Relaxed structures from a DFT study of an O vacancy near the interface of amorphous HfO2 on amorphous InGa3Zn2O8

They can include metastable forms and reference structures, such as a clean host or a free molecule. Learned potentials proposed many of the starting structures, and made any amorphous part.

A periodic cell (Ga60Hf80In20O319Zn40, charge +1, net moment 1 μB), relaxed in HSE06:
519
Lattice="11 11 0 -11 11 0 0 0 25.96" pbc="T T T"
O -4.693 8.379 -0.001
O 6.3 8.364 0.009
Ga 0.882 4.892 0.146
Ga 0.862 15.873 0.192
O 0.626 1.362 0.375
O 0.646 12.326 0.366
Ga 1.802 9.309 0.543
Ga -9.193 9.354 0.562
O 4.51 5.74 0.729
O 0.654 7.902 0.68
O -6.696 10.987 0.656
O 4.209 10.985 0.651
O 4.514 16.756 0.734
O 0.546 19.041 0.804
O -0.753 5.804 0.946
O -7.548 8.465 0.91
O 3.462 8.456 0.902
Zn -6.243 12.89 0.998
Zn 4.732 12.887 0.978
O -0.737 16.851 0.955
In -1.255 2.446 1.08
In -1.271 13.458 1.103
O -3.293 9.969 1.297
O 7.681 9.969 1.316
O 1.821 5.48 1.672
O -3.813 5.858 1.706
Zn -3.729 11.862 1.698
Zn 7.276 11.865 1.692
O 1.823 16.507 1.682
O -3.821 16.863 1.721
Zn -3.914 7.957 1.78
Zn 7.069 7.969 1.802
In 9.757 9.826 1.842
In -1.244 9.862 1.862
O 0.978 10.316 1.904
O -9.988 10.367 1.934
Ga -6.503 9.776 2.092
Ga 4.472 9.771 2.086
Ga -9.614 12.287 2.136
Ga 1.383 12.278 2.125
O -4.783 13.62 2.14
O 6.196 13.606 2.134
Zn -5.295 15.583 2.1
Zn 5.701 15.574 2.1
Ga 0.495 6.748 2.248
O -7.861 13.022 2.179
O 3.129 13.022 2.181
O -1.913 7.807 2.284
Ga 0.5 17.775 2.269
O -1.972 18.8 2.348
O 0.568 3.007 2.406
In 3.449 6.763 2.448
O 0.567 14.012 2.39
O -2.135 3.693 2.536
Ga -2.115 5.562 2.537
O -1.676 11.888 2.484
O 9.337 11.867 2.463
Ga -2.108 16.616 2.545
In 3.459 17.77 2.456
O -2.113 14.732 2.558
Zn 2.616 3.836 2.701
Zn 2.613 14.839 2.7
O -5.782 8.079 2.858
O 5.198 8.077 2.864
O 5.736 11.045 2.971
O -5.233 11.052 2.982
O 1.678 7.853 3.112
O 1.707 18.86 3.139
O 4.218 4.916 3.369
O 3.295 10.168 3.444
O 4.218 15.911 3.369
O -0.42 5.767 3.536
O -7.675 10.171 3.456
Zn 7.532 13.835 3.628
Zn -3.455 13.869 3.631
O -0.411 16.788 3.552
Ga -9.507 9.663 3.729
Ga 1.474 9.651 3.722
Zn -6.969 12.005 3.709
Zn 4.019 12.003 3.701
Ga 0.17 4.054 3.9
Ga 0.157 15.064 3.886
O -0.731 9.657 3.991
O -0.721 20.654 3.983
O -9.837 11.745 4.078
O 1.151 11.734 4.052
O -2.828 6.065 4.269
O -2.82 17.066 4.301
In -1.944 7.954 4.472
Ga -4.257 10.652 4.464
Ga 6.724 10.652 4.45
In -0.926 11.809 4.519
In 10.076 11.799 4.503
In -1.961 18.97 4.499
O 1.897 4.269 4.566
O -3.896 8.885 4.648
O 1.89 15.265 4.56
Ga -5.553 7.883 4.706
Ga 5.43 7.88 4.709
O 7.081 8.889 4.664
O 3.444 6.904 4.868
O -2.988 11.973 4.943
O 8.003 11.971 4.923
O 3.462 17.898 4.875
O -0.764 2.961 5.041
O -0.752 13.963 5.042
O -4.414 14.585 5.085
O 6.581 14.584 5.074
Ga 3.455 5.063 5.16
Ga 3.448 16.057 5.158
O -7.321 12.945 5.288
O 3.67 12.943 5.283
Ga -3.785 5.2 5.542
O 1.591 9.296 5.573
Ga -3.79 16.204 5.554
O 1.605 20.305 5.582
O -5.099 6.448 5.713
O 5.881 6.441 5.714
O -5.131 11.225 5.973
O 5.858 11.233 5.963
In -9.105 12.235 6.026
In 1.889 12.234 6.018
Ga 2.746 8.029 6.122
Ga 2.755 19.028 6.118
Zn -5.941 13.908 6.17
Zn 5.055 13.905 6.165
O -6.43 8.693 6.322
O 4.559 8.694 6.324
O -1.273 7.892 6.434
O -1.275 18.904 6.451
O -0.206 0.327 6.555
O -0.196 11.328 6.555
Zn 0.001 9.318 6.689
Zn 0.011 20.323 6.691
Ga -0.558 3.397 6.81
O 4.066 4.535 6.832
Ga -3.562 12.092 6.769
Ga 7.432 12.092 6.757
Ga -0.552 14.402 6.812
O 4.067 15.533 6.828
Ga -6.266 10.373 7.108
Ga 4.729 10.377 7.103
O 1.044 2.631 7.32
O -0.46 5.144 7.289
O -3.052 5.185 7.256
O 1.047 13.629 7.322
O -0.461 16.147 7.293
O -3.057 16.191 7.269
Zn -5.343 7.234 7.414
Zn 5.65 7.237 7.414
O -7.977 10.997 7.39
O 3.014 10.995 7.383
O -1.917 2.328 7.576
Ga -1.88 6.614 7.61
O -4.681 13.322 7.567
O -1.91 13.328 7.579
O 6.316 13.321 7.562
Ga -1.881 17.617 7.617
O 2.042 7.436 7.707
O 2.048 18.435 7.704
O -2.688 10.761 7.785
O 8.301 10.762 7.777
O -3.594 7.649 8.222
O 7.396 7.652 8.223
Ga -1.085 11.651 8.201
Ga 9.904 11.65 8.198
Zn 0.922 5.901 8.275
Zn 0.923 16.907 8.275
O -5.217 10.396 8.596
O 5.776 10.402 8.591
In -3.317 3.609 8.674
O 0.403 9.817 8.662
In -3.315 14.611 8.676
O 0.406 20.816 8.663
Ga 4.208 4.675 8.767
Ga -3.553 9.414 8.849
Ga 7.439 9.419 8.846
Ga 4.209 15.674 8.765
O -6.455 6.664 8.888
O 4.541 6.663 8.889
Ga -8.8 10.344 8.91
Ga 2.198 10.343 8.907
Zn 1.775 2.662 9.024
Zn 1.782 13.659 9.025
O -0.805 6.902 9.203
Zn -5.522 12.535 9.178
Zn 5.476 12.532 9.178
O -7.23 13.882 9.15
O 3.774 13.88 9.152
O -0.806 17.904 9.207
Ga 2.847 7.396 9.444
Ga 2.85 18.397 9.442
O 6.013 15.646 9.55
O 2.367 5.471 9.593
O -7.542 9.182 9.588
O 3.454 9.181 9.586
O -4.989 15.645 9.552
O 2.371 16.47 9.591
Ga -0.278 8.696 10.011
O -9.045 11.786 9.977
O 1.959 11.782 9.982
O -1.09 11.999 10.035
O 9.901 11.997 10.031
Ga -0.281 19.7 10.011
O -2.053 9.329 10.124
O 8.94 9.33 10.119
O -3.821 13.062 10.092
O 7.174 13.065 10.095
In -4.679 6.645 10.191
In 6.321 6.647 10.187
O -2.139 4.166 10.441
O -2.137 15.167 10.441
O -4.575 8.835 10.474
O 6.418 8.841 10.476
O 1.335 7.838 10.598
O 1.336 18.84 10.593
Ga -1.447 5.872 10.671
Ga -6.133 9.886 10.681
Ga 4.857 9.885 10.688
Ga -1.447 16.873 10.674
O 1.114 3.159 10.759
O -6.168 11.704 10.765
O 4.831 11.703 10.769
O 1.126 14.156 10.764
Ga -2.69 11.942 11.007
Ga 8.305 11.945 11.012
Zn -10.518 11.461 11.137
Zn 0.487 11.458 11.143
O -2.854 6.864 11.164
In -7.672 13.005 11.196
In 3.329 13.004 11.204
O -2.855 17.866 11.163
Ga 1.841 4.817 11.398
Ga 1.848 15.821 11.397
Zn -3.741 14.48 11.572
Zn 7.254 14.483 11.575
O 3.53 4.027 11.689
O -0.026 5.34 11.688
Ga -3.049 8.813 11.672
Ga 7.947 8.817 11.669
O 3.537 15.028 11.689
O -0.024 16.334 11.684
O 0.099 9.613 11.85
O 0.092 20.612 11.843
O -5.896 6.674 11.879
O 5.103 6.674 11.874
In -0.709 3.148 12.033
In -0.703 14.146 12.028
O -3.312 10.695 12.2
O 7.691 10.696 12.208
O -6.464 9.38 12.397
O 4.516 9.376 12.4
Ga 4.73 5.058 12.523
Ga 1.146 8.05 12.492
O -2.607 13.101 12.495
O 8.381 13.104 12.502
Ga 4.734 16.058 12.529
Ga 1.143 19.05 12.485
O 0.019 1.302 12.835
O 2.11 6.338 12.815
O 0.033 12.302 12.844
O 2.11 17.336 12.808
O -8.156 11.97 12.924
O 2.864 11.985 12.952
O -4.79 15.09 12.977
O 6.22 15.103 12.99
Zn -5.294 8.064 13.2
Zn 5.697 8.063 13.197
O 1.29 3.745 13.338
O 1.297 14.751 13.341
O -0.397 7.43 13.414
O -3.39 8.257 13.362
O 7.601 8.256 13.358
O -0.403 18.428 13.403
Zn -0.589 10.415 13.475
Zn 10.398 10.418 13.468
Zn -7.541 10.234 13.628
Zn 3.458 10.232 13.647
O -1.285 4.205 13.804
O -1.279 15.202 13.799
Hf 0.25 5.538 13.86
Hf 0.252 16.542 13.857
O 2.122 19.625 14.05
Hf 1.604 1.975 14.093
O 2.118 8.626 14.066
Hf -3.567 11.794 14.084
Hf 7.43 11.799 14.095
Hf 1.606 12.988 14.102
O 4.294 5.248 14.365
O 4.291 16.247 14.37
Zn -2.06 7.511 14.534
Zn -2.076 18.491 14.522
Hf 3.183 6.932 14.707
O -2.066 10.676 14.726
O 8.93 10.678 14.734
O -5.243 13.007 14.72
O 5.753 13.023 14.726
Hf 3.189 17.938 14.702
O -6.063 7.938 14.981
O 4.922 7.948 14.977
Hf -5.293 14.998 15.044
O -10.486 10.737 15.073
O 0.506 10.725 15.094
Hf 5.71 15.011 15.057
O -4.852 10.605 15.289
O 6.126 10.617 15.293
O -2.491 13.127 15.325
O 8.508 13.129 15.338
O 1.659 16.703 15.348
O 1.657 5.695 15.353
O -7.697 10.593 15.529
O -7.918 13.466 15.493
O 3.07 13.486 15.519
O -3.699 5.052 15.607
O -0.927 5.952 15.61
O 3.295 10.598 15.551
O -3.699 16.043 15.58
O -0.931 16.95 15.603
O 0.474 2.131 15.772
Hf -1.884 4.099 15.79
O 0.473 13.125 15.783
Hf -1.886 15.095 15.78
Hf -1.044 11.828 16.109
Hf 9.965 11.83 16.112
Hf -6.368 11.967 16.121
Hf 4.611 11.993 16.118
O -3.009 7.924 16.169
Hf -9.412 9.446 16.161
Hf 1.586 9.44 16.179
O -3.05 18.897 16.153
Hf -4.817 8.847 16.445
Hf 6.162 8.851 16.448
O 2.716 7.667 16.611
O 2.726 18.674 16.599
O 0.004 19.096 16.718
O 0.002 8.098 16.751
O -0.048 4.084 17.027
O -5.58 14.919 17.038
O -0.049 15.094 17.027
Hf 1.852 2.964 17.145
Hf 0.661 6.178 17.061
O 5.409 14.915 17.052
Hf 0.67 17.183 17.058
Hf 1.834 13.962 17.172
O 5.475 7.16 17.547
O -0.907 10.377 17.531
O 10.104 10.366 17.51
O -5.497 7.158 17.559
O -5.031 12.172 17.634
O 5.923 12.17 17.64
O -2.555 4.246 17.71
O -2.562 15.271 17.697
Hf -1.863 19.483 17.741
Hf -4.156 5.581 17.824
Hf -1.857 8.481 17.784
Hf -4.159 16.608 17.796
O -1.463 1.798 17.9
O -6.045 9.683 17.934
O 7.484 9.678 17.919
O -8.827 10.078 17.903
O 2.176 10.058 17.933
O -1.465 12.837 17.879
O 3.475 12.847 17.912
O -7.48 12.854 17.885
O 2.172 4.817 17.986
O -3.509 9.665 17.957
O 4.947 9.663 17.99
O 2.162 15.813 18.002
Hf -7.303 8.064 18.435
Hf 3.674 8.054 18.453
O 1.078 1.767 18.559
O 1.033 12.734 18.595
O -2.754 6.812 18.685
O -2.764 17.836 18.673
Hf -5.702 13.807 18.801
Hf 5.261 13.806 18.82
Hf -0.938 3.608 18.884
O -0.242 5.733 18.899
Hf -0.959 14.656 18.879
O -0.249 16.761 18.894
O 1.657 7.49 19.018
O 1.67 18.511 18.994
Hf 6.385 10.9 19.235
Hf -4.566 10.921 19.25
Hf -0.899 11.443 19.254
Hf 10.061 11.379 19.274
Hf -8.324 11.49 19.317
Hf 2.642 11.475 19.351
O -4.923 15.745 19.416
O 6.086 15.714 19.448
O -0.868 8.401 19.612
O -0.865 19.437 19.55
O 3.835 6.415 19.674
O 3.835 17.413 19.66
O -4.065 13.063 19.81
O 6.889 13.058 19.817
Hf 1.787 5.587 19.882
Hf 1.777 16.624 19.908
O -6.362 11.91 19.998
O 4.593 11.903 20.014
O -7.719 9.393 20.1
O 8.34 10.783 20.132
O 3.219 9.349 20.172
O 0.751 10.731 20.217
O -10.212 10.766 20.169
O -2.579 10.78 20.164
O -2.157 15.525 20.241
O 0.732 3.877 20.3
O -2.144 4.476 20.252
O 0.72 14.905 20.303
Hf -1.538 6.457 20.438
O -6.798 14.413 20.423
O 4.174 14.421 20.445
Hf -1.541 17.498 20.43
O -1.112 2.046 20.463
O -1.157 13.103 20.473
Hf 0.977 19.759 20.509
Hf 0.963 8.721 20.57
O 6.124 9.732 20.977
O -4.818 9.752 20.986
O -8.633 12.598 21.141
Hf 4.781 5.284 21.15
O 2.323 12.603 21.159
Hf 4.712 16.306 21.185
O 0.421 6.713 21.276
O -2.941 7.665 21.315
Hf -3.351 14.23 21.288
Hf 7.571 14.261 21.275
O 0.411 17.793 21.262
O -2.946 18.68 21.317
Hf 0.566 2.298 21.532
Hf 0.536 13.342 21.546
O 2.676 5.507 21.724
O 2.646 16.591 21.742
Hf -2.862 9.589 21.828
Hf 8.104 9.618 21.822
Hf -6.624 9.046 21.872
Hf 4.379 9.021 21.89
O -0.742 20.497 21.936
O -4.397 4.891 21.994
O -5.71 7.175 22.004
O 5.291 7.15 22.014
Hf -6.775 12.99 21.99
Hf 4.184 12.988 22.005
O -4.339 15.884 21.968
O -0.623 9.297 22.117
O 2.284 19.438 22.155
O 2.208 8.375 22.274
O -1.895 5.687 22.439
O -1.857 16.704 22.443
O 4.189 10.942 22.535
O -6.778 10.96 22.531
O -4.753 13.132 22.505
O 6.197 13.13 22.512
O -2.339 2.828 22.933
Hf -3.779 6.66 22.925
O 4.203 14.949 22.907
O -6.727 14.951 22.888
Hf -3.753 17.657 22.932
Hf 1.689 6.612 23.018
O -2.293 13.829 22.965
O 0.458 3.51 23.121
O 0.46 14.518 23.14
Hf 1.625 17.769 23.073
O 0.415 0.954 23.247
O 0.394 11.973 23.252
O -3.762 8.691 23.501
O 7.22 8.678 23.506
O -2.282 10.746 23.506
O 8.654 10.752 23.505
Hf -0.351 21.162 23.745
Hf -0.302 10.198 23.809
Hf -1.389 4.382 23.865
Hf -1.367 15.422 23.901
O -6.711 8.927 24.018
O 4.283 8.907 24.025
O -7.839 12.716 24.03
O 3.126 12.679 24.047
O 0.307 19.212 23.956
O 3.14 6.33 24.378
Hf -3.887 13.2 24.406
Hf 7.075 13.191 24.405
O 3.107 17.373 24.4
O 0.289 5.927 24.482
O 5.811 5.943 24.469
O -5.219 5.961 24.463
O 0.316 16.806 24.524
Hf 3.889 10.834 24.558
Hf -7.086 10.862 24.563
Hf 1.264 2.204 24.661
O -2.528 6.494 24.698
O -4.911 11.298 24.68
O 6.037 11.293 24.703
Hf 1.252 13.232 24.673
O -2.486 17.504 24.705
Hf 4.172 4.463 24.766
Hf 4.134 15.497 24.778
O 1.823 10.161 24.884
O -9.071 10.292 24.967
O -2.988 3.901 25.07
Hf -3.5 9.961 25.142
O -2.977 14.915 25.085
Hf 7.484 9.95 25.154
O 2.322 3.863 25.421
Hf 4.649 7.433 25.363
Hf -6.366 7.462 25.364
O -5.576 13.983 25.404
O 5.398 14.005 25.398
Hf -0.811 18.371 25.399
O -0.322 3.541 25.515
Hf -0.904 7.335 25.48
O -1.338 9.373 25.511
O -0.332 14.515 25.548
O 2.325 14.845 25.476
O -1.408 20.41 25.517
Zn -3.828 5.452 25.808
Zn -3.784 16.485 25.823
O -2.776 12.278 25.884
O 8.201 12.282 25.876
